Relaxed structures from a DFT study of Ru on B's site in Al7BN8 (Cm)

They can include metastable forms and reference structures, such as a clean host or a free molecule. Learned potentials proposed many of the starting structures, and made any amorphous part.

A periodic cell (Al42B5N48Ru, charge -1, atomic moments summing to 1.7 μB), relaxed in r2SCAN:
96
Lattice="9.7657 0 0.0055 4.8829 -9.1373 0.0027 -0.0177 0 -10.5579" pbc="T T T"
Al 4.996 -6.077 -10.537
N 12.894 -6.091 -10.535
Al 9.877 -3.062 -10.535
N 8.01 -3.049 -10.536
N 3.116 -0.001 -10.529
Al 5.001 0 -10.541
Al 7.358 -7.581 -9.713
N 10.416 -7.594 -9.681
Al 12.273 -7.592 -9.662
Al 2.474 -1.561 -9.717
N 5.532 -1.545 -9.684
Al 7.388 -1.547 -9.666
N 5.474 -7.629 -9.644
Al 2.48 -4.614 -9.634
N 10.359 -4.602 -9.621
N 5.477 -4.535 -9.624
Al 7.363 -4.528 -9.631
N 10.357 -1.51 -9.64
N 8.057 -7.262 -8.063
N 3.173 -1.882 -8.067
Al 4.918 -7.603 -7.856
Al 9.868 -7.533 -7.915
Al 4.983 -1.605 -7.918
Al 9.8 -1.535 -7.852
N 12.749 -7.513 -7.8
N 3.02 -4.793 -7.786
Al 4.926 -4.583 -7.849
Al 9.808 -4.558 -7.845
N 7.902 -4.348 -7.782
N 7.863 -1.628 -7.803
Ru 2.801 -0.005 -7.059
N 5.528 -6.089 -6.992
N 10.604 -6.073 -6.995
B 12.216 -6.101 -6.998
Al 7.367 -5.983 -6.989
Al 2.483 -3.159 -6.992
N 5.72 -3.064 -6.998
B 7.331 -3.037 -7.002
N 10.41 -3.05 -6.989
N 0.631 0 -7.017
N 5.372 -0.001 -6.998
Al 7.314 -0.001 -6.972
N 12.756 -6.102 -5.386
N 7.872 -3.039 -5.389
Al 4.877 -6.095 -5.276
Al 9.887 -6.095 -5.254
N 3.12 -3.052 -5.253
Al 5.003 -3.043 -5.256
Al 9.759 -3.044 -5.273
Al 0.104 0 -5.25
N 8.003 -6.087 -5.25
Al 4.88 -0.001 -5.169
N 7.969 -0.001 -5.245
N 3.069 0 -4.89
Al 2.496 -4.558 -4.372
N 5.498 -4.594 -4.361
Al 7.378 -4.582 -4.368
N 10.382 -4.544 -4.358
Al 7.389 -1.503 -4.351
N 5.473 -7.582 -4.338
N 10.409 -7.609 -4.335
Al 12.272 -7.637 -4.348
Al 7.358 -7.54 -4.271
Al 2.474 -1.597 -4.276
N 10.356 -1.556 -4.336
N 5.527 -1.529 -4.337
Al 4.95 -7.623 -2.563
Al 9.836 -7.589 -2.57
Al 4.955 -4.563 -2.586
Al 9.836 -4.576 -2.583
Al 4.951 -1.549 -2.572
Al 9.834 -1.516 -2.56
N 12.805 -7.748 -2.501
N 7.919 -7.431 -2.456
N 7.924 -4.669 -2.539
N 3.042 -4.471 -2.541
N 3.035 -1.707 -2.463
N 7.923 -1.394 -2.505
N 5.699 -6.083 -1.734
B 7.352 -6.071 -1.707
N 10.43 -6.079 -1.712
Al 12.267 -6.094 -1.697
B 2.47 -3.074 -1.71
N 5.547 -3.059 -1.714
N 10.582 -3.056 -1.732
Al 7.384 -3.047 -1.7
N 0.676 0 -1.719
Al 2.517 -0.002 -1.715
N 5.699 0 -1.746
B 7.345 -0.002 -1.72
N 7.861 -6.041 -0.171
N 2.976 -3.102 -0.177
N 7.892 -0.001 -0.135
Al 9.761 -6.093 0.002
Al 4.876 -3.047 -0.002
Al 0.017 -0.001 -0.001

A periodic cell (Al42B5N48Ru, charge +1), relaxed in r2SCAN:
96
Lattice="9.7657 0 0.0055 4.8829 -9.1373 0.0027 -0.0177 0 -10.5579" pbc="T T T"
Al 9.889 -9.136 -10.541
Al 4.998 -6.078 -10.543
N 12.899 -6.091 -10.542
Al 9.882 -3.059 -10.538
N 8.017 -3.047 -10.543
N 3.119 0 -10.515
Al 7.347 -7.587 -9.735
N 10.401 -7.586 -9.675
Al 12.268 -7.588 -9.678
Al 2.484 -4.619 -9.65
Al 2.464 -1.551 -9.737
Al 7.384 -1.55 -9.68
N 5.518 -1.55 -9.678
N 5.479 -7.631 -9.637
N 10.371 -4.598 -9.627
N 5.488 -4.539 -9.63
Al 7.367 -4.52 -9.648
N 10.362 -1.504 -9.634
N 8.029 -7.461 -7.957
N 3.146 -1.676 -7.96
Al 4.892 -7.585 -7.87
Al 9.929 -7.54 -7.905
Al 4.94 -4.591 -7.861
Al 9.823 -4.545 -7.858
Al 5.046 -1.595 -7.908
Al 9.775 -1.552 -7.866
N 12.739 -7.502 -7.804
N 3.031 -4.747 -7.801
N 7.915 -4.392 -7.798
N 7.854 -1.637 -7.806
N 10.271 -9.136 -6.992
N 5.531 -6.099 -6.998
N 10.599 -6.059 -6.997
B 12.214 -6.084 -6.989
Al 7.359 -5.986 -6.976
Al 2.476 -3.15 -6.98
N 5.716 -3.076 -7
B 7.332 -3.052 -6.991
N 10.414 -3.038 -6.993
N 0.643 0.001 -7.016
Ru 2.719 0.001 -7.027
Al 7.328 0 -6.978
N 12.753 -6.091 -5.4
N 7.869 -3.047 -5.402
Al 4.877 -6.093 -5.276
N 8.006 -6.099 -5.257
Al 5.009 -3.052 -5.251
N 3.124 -3.039 -5.26
Al 9.76 -3.043 -5.272
N 7.96 0 -5.25
Al 9.891 -6.085 -5.249
Al 0.075 0.001 -5.232
Al 4.947 0 -5.177
N 3.06 0 -5.089
N 5.499 -4.599 -4.362
Al 7.379 -4.589 -4.363
Al 2.497 -4.549 -4.366
N 10.382 -4.538 -4.359
N 5.479 -7.59 -4.344
N 10.403 -7.609 -4.336
Al 12.271 -7.628 -4.347
Al 7.349 -7.526 -4.272
Al 2.466 -1.612 -4.275
N 5.52 -1.527 -4.338
Al 7.389 -1.509 -4.349
N 10.362 -1.546 -4.341
Al 4.949 -7.624 -2.561
Al 9.85 -7.591 -2.563
Al 4.96 -4.562 -2.585
Al 9.842 -4.574 -2.582
Al 4.966 -1.546 -2.565
Al 9.833 -1.513 -2.558
N 12.806 -7.744 -2.511
N 7.931 -7.467 -2.477
N 7.925 -4.689 -2.53
N 3.043 -4.449 -2.533
N 3.047 -1.672 -2.48
N 7.926 -1.395 -2.512
N 10.589 -9.136 -1.741
N 5.712 -6.086 -1.737
B 7.347 -6.068 -1.714
N 10.436 -6.077 -1.717
Al 12.273 -6.09 -1.704
B 2.464 -3.071 -1.717
N 5.553 -3.058 -1.719
Al 7.389 -3.049 -1.706
N 10.594 -3.049 -1.732
N 0.674 0.001 -1.715
Al 2.512 -0.001 -1.7
B 7.344 -0.001 -1.722
N 7.874 -6.053 -0.148
N 2.991 -3.085 -0.15
N 7.884 -0.001 -0.134
Al 9.775 -6.082 -0.009
Al 4.892 -3.055 -0.011
Al 0.007 0.001 -0.003

A periodic cell (Al42B5N48Ru, charge +3, atomic moments summing to 1.7 μB), relaxed in r2SCAN:
96
Lattice="9.7657 0 0.0055 4.8829 -9.1373 0.0027 -0.0177 0 -10.5579" pbc="T T T"
Al 4.994 -6.075 -10.551
Al 5.005 0 -10.551
N 12.897 -6.097 -10.538
Al 9.878 -3.064 -10.547
N 8.015 -3.043 -10.54
N 3.121 -0.001 -10.525
Al 7.338 -7.598 -9.778
Al 2.456 -1.542 -9.779
N 10.376 -7.584 -9.663
Al 12.253 -7.59 -9.691
Al 2.481 -4.625 -9.656
Al 7.364 -4.517 -9.654
N 5.492 -1.553 -9.666
Al 7.368 -1.551 -9.693
N 5.481 -7.636 -9.634
N 10.37 -4.595 -9.625
N 5.487 -4.544 -9.629
N 10.364 -1.502 -9.632
N 7.99 -7.552 -7.907
Al 9.977 -7.552 -7.892
Al 4.862 -7.536 -7.903
Al 4.943 -4.589 -7.867
Al 9.826 -4.55 -7.863
N 3.107 -1.589 -7.909
Al 5.093 -1.585 -7.895
Al 9.745 -1.603 -7.9
N 12.736 -7.503 -7.804
N 3.034 -4.742 -7.803
N 7.918 -4.399 -7.8
N 7.851 -1.638 -7.806
N 5.532 -6.106 -6.996
N 10.591 -6.059 -6.992
B 12.214 -6.082 -6.977
Al 7.352 -5.958 -6.951
Al 2.47 -3.182 -6.952
N 5.707 -3.078 -6.996
B 7.331 -3.057 -6.979
N 10.416 -3.032 -6.991
N 0.715 -0.001 -7.013
Ru 2.632 -0.001 -7.021
N 5.419 0.001 -6.989
Al 7.343 -0.001 -6.977
N 12.746 -6.095 -5.402
N 7.863 -3.045 -5.406
Al 4.871 -6.091 -5.27
N 8.011 -6.097 -5.254
N 3.129 -3.045 -5.256
Al 9.753 -3.049 -5.266
N 7.965 -0.001 -5.252
Al 9.894 -6.077 -5.239
Al 5.011 -3.063 -5.242
Al 0.051 -0.001 -5.172
N 3.041 -0.003 -5.189
Al 5.001 -0.001 -5.184
Al 2.495 -4.557 -4.354
N 5.5 -4.607 -4.358
Al 7.378 -4.584 -4.351
N 10.382 -4.533 -4.355
N 5.493 -7.594 -4.349
N 10.388 -7.613 -4.337
Al 12.265 -7.625 -4.34
Al 7.35 -7.489 -4.251
Al 2.467 -1.653 -4.254
N 5.506 -1.526 -4.339
Al 7.383 -1.515 -4.342
N 10.375 -1.545 -4.346
Al 4.946 -7.624 -2.553
Al 9.855 -7.594 -2.553
Al 4.96 -4.562 -2.579
Al 9.842 -4.577 -2.575
Al 4.972 -1.546 -2.555
Al 9.831 -1.516 -2.551
N 12.806 -7.744 -2.515
N 7.936 -7.478 -2.478
N 7.926 -4.697 -2.525
N 3.043 -4.444 -2.527
N 3.053 -1.665 -2.481
N 7.925 -1.398 -2.517
N 5.717 -6.09 -1.738
B 7.343 -6.06 -1.716
N 10.438 -6.08 -1.714
Al 12.273 -6.089 -1.703
B 2.46 -3.081 -1.718
N 5.555 -3.059 -1.716
Al 7.39 -3.052 -1.706
N 10.6 -3.047 -1.734
N 0.671 0 -1.714
Al 2.508 -0.003 -1.71
N 5.71 0 -1.742
B 7.341 -0.003 -1.729
N 7.874 -6.056 -0.138
N 2.99 -3.085 -0.14
N 7.871 -0.002 -0.133
Al 9.774 -6.074 -0.012
Al 4.891 -3.065 -0.014
Al 9.759 -0.001 -0.005

A periodic cell (Al42B5N48Ru, charge -3), relaxed in r2SCAN:
96
Lattice="9.7657 0 0.0055 4.8829 -9.1373 0.0027 -0.0177 0 -10.5579" pbc="T T T"
Al 0.012 0 -10.556
Al 9.887 -9.136 -10.541
Al 5.006 -6.078 -10.518
Al 9.715 -6.11 -10.532
N 12.893 -6.077 -10.512
N 8.011 -3.059 -10.516
Al 9.89 -3.058 -10.516
Al 4.83 -3.025 -10.536
N 10.432 -7.6 -9.676
N 5.549 -1.535 -9.68
Al 7.388 -7.701 -9.614
N 5.477 -7.631 -9.641
Al 12.282 -7.589 -9.644
Al 2.479 -4.577 -9.605
Al 7.361 -4.556 -9.603
N 10.351 -4.609 -9.608
N 5.467 -4.525 -9.612
Al 7.398 -1.549 -9.648
N 10.36 -1.505 -9.637
Al 2.506 -1.434 -9.617
N 8.104 -7.052 -8.09
N 3.229 -2.112 -8.109
Al 9.833 -7.546 -7.911
Al 4.951 -1.592 -7.914
Al 4.943 -7.608 -7.847
N 12.763 -7.519 -7.788
N 3.006 -4.84 -7.755
Al 4.902 -4.553 -7.835
Al 9.786 -4.585 -7.833
N 7.888 -4.303 -7.753
N 7.88 -1.621 -7.792
Al 9.825 -1.529 -7.843
Ru 2.926 -0.018 -7.289
N 5.528 -9.136 -7.028
N 5.516 -6.068 -6.979
N 10.613 -6.092 -6.981
B 12.216 -6.125 -6.998
Al 7.354 -5.944 -6.954
Al 2.471 -3.197 -6.955
N 10.399 -3.07 -6.977
N 5.73 -3.044 -6.983
B 7.33 -3.014 -7.001
N 5.409 0.001 -7.004
Al 7.323 -0.003 -6.968
N 12.757 -6.114 -5.357
N 7.875 -3.026 -5.362
Al 5.023 -9.136 -5.267
Al 4.871 -6.089 -5.266
Al 9.885 -6.102 -5.251
Al 5.003 -3.036 -5.253
Al 9.753 -3.049 -5.263
N 8.005 -6.05 -5.224
N 3.123 -3.088 -5.226
Al 4.82 -0.001 -5.2
N 7.986 0 -5.237
N 7.973 -9.136 -4.696
N 5.47 -7.574 -4.337
N 10.411 -7.614 -4.339
Al 12.268 -7.646 -4.34
Al 7.358 -7.525 -4.287
Al 2.494 -4.578 -4.343
N 5.498 -4.587 -4.345
Al 7.376 -4.56 -4.34
N 10.381 -4.55 -4.343
Al 2.475 -1.61 -4.293
N 10.353 -1.562 -4.336
N 5.528 -1.523 -4.341
Al 7.385 -1.493 -4.345
Al 4.95 -7.616 -2.562
Al 9.814 -7.59 -2.579
Al 4.946 -4.56 -2.568
Al 9.827 -4.576 -2.566
Al 4.93 -1.546 -2.581
Al 9.835 -1.52 -2.56
N 12.804 -7.749 -2.49
N 7.9 -7.376 -2.465
N 7.923 -4.637 -2.522
N 3.041 -4.502 -2.526
N 3.016 -1.761 -2.47
N 7.924 -1.389 -2.494
N 10.587 -9.136 -1.751
Al 2.521 -0.001 -1.803
N 5.555 -9.136 -1.73
N 5.687 -6.077 -1.723
B 7.35 -6.088 -1.676
N 10.42 -6.085 -1.697
Al 12.261 -6.101 -1.673
B 2.468 -3.05 -1.68
N 10.57 -3.058 -1.721
N 5.537 -3.05 -1.7
Al 7.378 -3.036 -1.676
B 7.344 -0.001 -1.718
N 7.838 -6.065 -0.16
N 2.955 -3.072 -0.167
N 8.051 -9.136 -0.097
N 7.902 -0.001 -0.131

A periodic cell (Al42B5N48Ru, charge -3, atomic moments summing to 1.8 μB), relaxed in r2SCAN:
96
Lattice="9.7657 0 0.0055 4.8829 -9.1373 0.0027 -0.0177 0 -10.5579" pbc="T T T"
Al -0.001 0.001 -10.555
Al 9.899 -9.136 -10.542
Al 5.001 -6.069 -10.529
Al 9.71 -6.12 -10.52
N 12.891 -6.068 -10.521
N 8.008 -3.069 -10.525
Al 9.884 -3.068 -10.526
Al 4.827 -3.016 -10.522
N 5.449 -7.62 -9.652
N 10.437 -7.606 -9.672
Al 7.4 -1.558 -9.65
N 5.555 -1.529 -9.676
N 10.33 -1.517 -9.651
Al 7.357 -7.721 -9.592
Al 12.283 -7.58 -9.648
Al 2.478 -4.577 -9.619
Al 7.36 -4.558 -9.618
N 10.352 -4.612 -9.612
N 5.469 -4.525 -9.615
Al 2.474 -1.42 -9.598
N 8.146 -7.12 -8.071
N 3.27 -2.039 -8.088
Al 4.915 -7.596 -7.858
Al 9.885 -7.589 -7.883
Al 5.003 -1.55 -7.888
Al 9.802 -1.537 -7.854
N 12.757 -7.479 -7.798
N 3.018 -4.813 -7.768
Al 4.919 -4.554 -7.838
Al 9.803 -4.583 -7.835
N 7.902 -4.33 -7.767
N 7.875 -1.661 -7.801
Ru 2.659 -0.019 -7.359
N 5.279 -9.133 -6.995
N 5.532 -6.075 -6.987
N 10.617 -6.081 -6.979
B 12.218 -6.116 -7.009
Al 7.373 -5.961 -6.974
Al 2.49 -3.18 -6.978
N 5.736 -3.056 -6.981
N 10.416 -3.061 -6.984
B 7.334 -3.025 -7.012
N 5.545 -0.001 -6.964
Al 7.434 -0.002 -6.952
N 12.766 -6.105 -5.36
N 7.883 -3.033 -5.363
Al 4.882 -6.099 -5.27
Al 9.891 -6.095 -5.251
Al 5.008 -3.043 -5.253
Al 9.764 -3.037 -5.267
Al 4.969 -9.135 -5.225
N 8.007 -6.069 -5.235
N 3.125 -3.068 -5.239
Al 4.878 0 -5.21
N 7.967 0 -5.178
N 7.984 -9.136 -4.844
Al 2.497 -4.564 -4.353
N 5.483 -7.58 -4.328
N 10.405 -7.601 -4.324
Al 12.259 -7.633 -4.329
Al 7.372 -7.549 -4.29
N 5.499 -4.593 -4.346
Al 7.38 -4.574 -4.35
N 10.382 -4.544 -4.344
Al 2.489 -1.586 -4.295
N 10.367 -1.555 -4.327
N 5.522 -1.535 -4.326
Al 7.377 -1.505 -4.332
Al 4.951 -7.614 -2.557
Al 9.819 -7.59 -2.566
Al 4.948 -4.559 -2.568
Al 9.831 -4.577 -2.567
Al 4.936 -1.546 -2.569
Al 9.837 -1.522 -2.555
N 12.805 -7.741 -2.484
N 7.905 -7.405 -2.469
N 7.924 -4.654 -2.527
N 3.042 -4.485 -2.53
N 3.021 -1.733 -2.475
N 7.926 -1.398 -2.487
N 10.596 -9.136 -1.751
Al 2.518 -0.001 -1.76
N 5.555 -9.136 -1.724
N 5.692 -6.078 -1.728
B 7.35 -6.098 -1.678
N 10.417 -6.084 -1.69
Al 12.259 -6.091 -1.677
N 5.534 -3.051 -1.692
N 10.575 -3.058 -1.726
B 2.468 -3.041 -1.682
Al 7.375 -3.047 -1.679
B 7.348 -0.001 -1.712
N 7.834 -6.079 -0.155
N 2.951 -3.059 -0.162
N 3.182 -0.001 -0.075
N 7.897 -0.001 -0.129

A periodic cell (Al42B5N48Ru, charge -2, atomic moments summing to 0.9 μB), relaxed in r2SCAN:
96
Lattice="9.7657 0 0.0055 4.8829 -9.1373 0.0027 -0.0177 0 -10.5579" pbc="T T T"
Al 4.886 -9.136 -10.547
Al 5.001 -6.08 -10.522
Al 9.73 -6.103 -10.537
N 12.894 -6.085 -10.519
N 8.01 -3.055 -10.525
Al 9.879 -3.066 -10.527
Al 4.848 -3.038 -10.546
Al 5.004 0.001 -10.538
Al 7.371 -7.618 -9.655
N 10.422 -7.6 -9.668
Al 2.475 -1.537 -9.707
N 5.545 -1.54 -9.684
Al 7.395 -1.548 -9.654
N 5.477 -7.631 -9.633
Al 12.276 -7.59 -9.644
Al 2.481 -4.597 -9.617
N 10.356 -4.607 -9.61
N 5.472 -4.532 -9.614
Al 7.361 -4.538 -9.611
N 10.352 -1.513 -9.64
N 8.085 -7.162 -8.066
N 3.205 -2.003 -8.128
Al 9.846 -7.55 -7.898
Al 4.978 -1.611 -7.92
Al 4.939 -7.618 -7.838
N 12.761 -7.517 -7.787
N 3.018 -4.814 -7.768
Al 4.919 -4.577 -7.837
Al 9.799 -4.576 -7.834
N 7.896 -4.329 -7.763
N 7.87 -1.63 -7.796
Al 9.81 -1.536 -7.844
Ru 2.883 -0.101 -7.119
N 5.526 -6.085 -6.98
N 10.611 -6.087 -6.982
B 12.219 -6.114 -6.991
Al 7.366 -5.973 -6.966
Al 2.479 -3.171 -6.984
N 5.724 -3.061 -6.986
N 10.406 -3.062 -6.983
B 7.332 -3.03 -6.998
N 0.636 -0.016 -7.015
N 5.4 -0.015 -6.996
Al 7.325 -0.006 -6.963
N 12.756 -6.098 -5.37
N 7.872 -3.027 -5.374
Al 5.007 -9.132 -5.252
Al 4.874 -6.089 -5.267
Al 5 -3.034 -5.251
Al 9.758 -3.04 -5.267
Al 9.732 -9.128 -5.176
N 12.861 -9.134 -5.23
N 8.004 -6.06 -5.228
Al 9.886 -6.095 -5.248
N 3.119 -3.055 -5.244
N 7.955 -9.104 -4.801
Al 2.493 -4.555 -4.36
N 5.496 -4.586 -4.351
Al 7.376 -4.564 -4.352
N 5.467 -7.57 -4.327
N 10.413 -7.605 -4.33
Al 12.273 -7.635 -4.342
Al 7.355 -7.517 -4.264
N 10.38 -4.542 -4.349
Al 2.476 -1.58 -4.287
N 10.356 -1.554 -4.332
N 5.523 -1.519 -4.335
Al 7.385 -1.493 -4.344
Al 4.947 -7.618 -2.555
Al 9.826 -7.586 -2.569
Al 4.951 -4.558 -2.575
Al 9.833 -4.574 -2.573
Al 4.943 -1.544 -2.572
Al 9.838 -1.513 -2.558
N 12.802 -7.745 -2.492
N 7.924 -4.651 -2.526
N 3.042 -4.481 -2.537
N 3.028 -1.718 -2.464
N 7.925 -1.388 -2.495
N 7.911 -7.402 -2.446
N 5.558 -9.133 -1.713
Al 7.402 -9.129 -1.733
N 10.584 -9.133 -1.742
B 12.228 -9.136 -1.71
N 5.693 -6.077 -1.724
B 7.352 -6.074 -1.685
N 10.426 -6.079 -1.698
Al 12.265 -6.093 -1.682
B 2.469 -3.064 -1.707
N 5.543 -3.052 -1.705
N 10.577 -3.054 -1.727
Al 7.381 -3.039 -1.686
N 7.85 -6.048 -0.159
N 2.969 -3.095 -0.187
N 7.897 0.001 -0.127
N 3.145 0 -0.002

A periodic cell (Al42B5N48Ru, charge -2, atomic moments summing to 2.6 μB), relaxed in r2SCAN:
96
Lattice="9.7657 0 0.0055 4.8829 -9.1373 0.0027 -0.0177 0 -10.5579" pbc="T T T"
Al 4.997 -6.075 -10.529
Al 9.74 -6.102 -10.537
N 12.895 -6.083 -10.526
N 8.012 -3.054 -10.528
Al 9.881 -3.063 -10.526
Al 4.856 -3.036 -10.54
Al 0.009 0 -10.543
N 3.12 0 -10.533
Al 5.004 0 -10.535
Al 7.37 -7.587 -9.688
N 10.422 -7.6 -9.675
Al 12.27 -7.587 -9.652
Al 2.488 -1.554 -9.694
Al 7.387 -1.551 -9.655
N 5.539 -1.537 -9.68
N 5.482 -7.622 -9.636
Al 2.481 -4.605 -9.62
N 10.36 -4.604 -9.613
N 5.477 -4.533 -9.617
Al 7.364 -4.532 -9.617
N 10.366 -1.515 -9.634
N 8.103 -7.218 -8.078
N 3.221 -1.926 -8.086
Al 4.895 -7.587 -7.852
Al 9.881 -7.577 -7.884
Al 4.998 -1.56 -7.889
N 12.747 -7.473 -7.807
N 3.02 -4.791 -7.775
Al 4.925 -4.564 -7.837
Al 9.808 -4.573 -7.834
N 7.903 -4.348 -7.772
N 7.863 -1.666 -7.81
Al 9.778 -1.549 -7.85
Ru 2.653 -0.005 -7.067
N 5.26 -9.136 -7.009
N 5.533 -6.08 -6.989
N 10.607 -6.076 -6.984
B 12.214 -6.103 -7.005
Al 7.377 -5.993 -6.987
Al 2.494 -3.146 -6.99
N 5.724 -3.06 -6.986
N 10.416 -3.056 -6.986
B 7.33 -3.036 -7.007
N 5.532 -0.001 -6.986
Al 7.423 -0.002 -6.962
N 12.762 -6.104 -5.373
N 7.88 -3.036 -5.376
Al 4.883 -6.102 -5.271
Al 9.887 -6.095 -5.25
Al 5.005 -3.043 -5.252
Al 9.766 -3.036 -5.268
Al 4.958 -9.136 -5.231
N 8.004 -6.081 -5.24
N 3.123 -3.057 -5.244
Al 4.892 0 -5.213
N 7.958 0 -5.189
N 3.105 0 -4.847
Al 2.497 -4.56 -4.367
N 5.499 -4.596 -4.353
Al 7.379 -4.579 -4.363
N 10.383 -4.542 -4.351
N 5.483 -7.585 -4.327
N 10.406 -7.603 -4.328
Al 12.26 -7.634 -4.334
Al 7.371 -7.548 -4.272
Al 2.487 -1.589 -4.277
N 10.365 -1.551 -4.326
N 5.523 -1.534 -4.33
Al 7.378 -1.505 -4.337
Al 4.954 -7.619 -2.555
Al 9.832 -7.59 -2.569
Al 4.954 -4.561 -2.579
Al 9.836 -4.576 -2.577
Al 4.948 -1.547 -2.571
Al 9.838 -1.518 -2.553
N 12.808 -7.743 -2.486
N 7.924 -4.662 -2.533
N 3.043 -4.476 -2.537
N 3.033 -1.714 -2.453
N 7.926 -1.396 -2.489
N 7.917 -7.424 -2.446
N 10.584 -9.136 -1.739
N 5.699 -6.078 -1.726
B 7.355 -6.075 -1.695
N 10.428 -6.079 -1.7
Al 12.267 -6.093 -1.686
B 2.473 -3.066 -1.701
N 5.545 -3.057 -1.703
N 10.582 -3.058 -1.723
Al 7.384 -3.046 -1.689
N 0.674 0.001 -1.712
Al 2.516 -0.001 -1.714
B 7.349 -0.001 -1.709
N 7.858 -6.041 -0.168
N 2.975 -3.099 -0.175
N 7.902 0 -0.123

A periodic cell (Al42B5N48Ru, atomic moments summing to 0.8 μB), relaxed in r2SCAN:
96
Lattice="9.7657 0 0.0055 4.8829 -9.1373 0.0027 -0.0177 0 -10.5579" pbc="T T T"
Al -0.002 0 -10.556
Al 4.998 -6.081 -10.539
N 12.898 -6.095 -10.538
Al 9.879 -3.061 -10.539
N 8.014 -3.047 -10.541
N 3.115 -0.002 -10.501
Al 5.006 0 -10.538
Al 7.357 -7.576 -9.705
N 10.405 -7.587 -9.672
Al 12.269 -7.592 -9.667
Al 2.468 -1.575 -9.732
N 5.528 -1.551 -9.684
Al 7.389 -1.548 -9.673
N 5.481 -7.63 -9.636
Al 2.485 -4.62 -9.644
N 10.368 -4.6 -9.624
N 5.482 -4.538 -9.627
Al 7.365 -4.519 -9.638
N 10.361 -1.511 -9.638
N 8.04 -7.355 -7.974
N 3.164 -1.824 -8.026
Al 4.909 -7.598 -7.858
Al 9.894 -7.534 -7.902
Al 4.934 -4.592 -7.854
Al 9.817 -4.554 -7.851
Al 5.014 -1.617 -7.918
Al 9.788 -1.55 -7.86
N 12.745 -7.513 -7.8
N 3.027 -4.785 -7.794
N 7.91 -4.368 -7.789
N 7.859 -1.637 -7.806
Ru 2.772 -0.032 -7.068
N 5.53 -6.096 -6.991
N 10.606 -6.068 -6.993
B 12.219 -6.097 -6.996
Al 7.364 -5.979 -6.971
Al 2.48 -3.173 -6.99
N 5.723 -3.076 -6.998
B 7.335 -3.05 -6.999
N 10.413 -3.049 -6.99
N 0.64 -0.009 -7.023
N 5.373 -0.009 -7.005
Al 7.321 -0.007 -6.979
N 12.756 -6.094 -5.389
N 7.873 -3.038 -5.391
Al 4.878 -6.092 -5.274
N 3.125 -3.041 -5.26
Al 5.009 -3.045 -5.254
Al 9.762 -3.04 -5.271
Al 4.975 -9.134 -5.244
Al 9.799 -9.13 -5.177
N 12.848 -9.135 -5.249
N 8.009 -6.08 -5.244
Al 9.892 -6.085 -5.249
N 7.944 -9.115 -5.032
N 5.5 -4.594 -4.36
Al 7.381 -4.579 -4.36
Al 2.499 -4.548 -4.369
N 10.385 -4.537 -4.358
Al 7.389 -1.502 -4.351
N 5.478 -7.585 -4.34
N 10.409 -7.608 -4.335
Al 12.275 -7.63 -4.348
Al 7.357 -7.527 -4.28
Al 2.476 -1.589 -4.291
N 5.521 -1.52 -4.34
N 10.365 -1.545 -4.341
Al 4.953 -7.624 -2.561
Al 9.847 -7.589 -2.565
Al 4.962 -4.562 -2.585
Al 9.843 -4.573 -2.583
Al 4.963 -1.544 -2.568
Al 9.839 -1.511 -2.561
N 12.809 -7.746 -2.506
N 7.928 -7.454 -2.466
N 7.93 -4.678 -2.53
N 3.048 -4.46 -2.54
N 3.045 -1.676 -2.478
N 7.928 -1.392 -2.509
N 5.561 -9.136 -1.71
Al 7.4 -9.135 -1.692
N 10.587 -9.135 -1.738
N 5.71 -6.085 -1.733
B 7.354 -6.072 -1.707
N 10.437 -6.077 -1.714
Al 12.274 -6.091 -1.702
B 2.471 -3.071 -1.72
N 5.553 -3.057 -1.719
Al 7.39 -3.046 -1.704
N 10.592 -3.05 -1.734
B 7.349 0 -1.72
N 7.871 -6.048 -0.152
N 2.987 -3.097 -0.174
N 7.89 0 -0.133
Al 9.773 -6.086 -0.005
Al 4.888 -3.053 -0.01
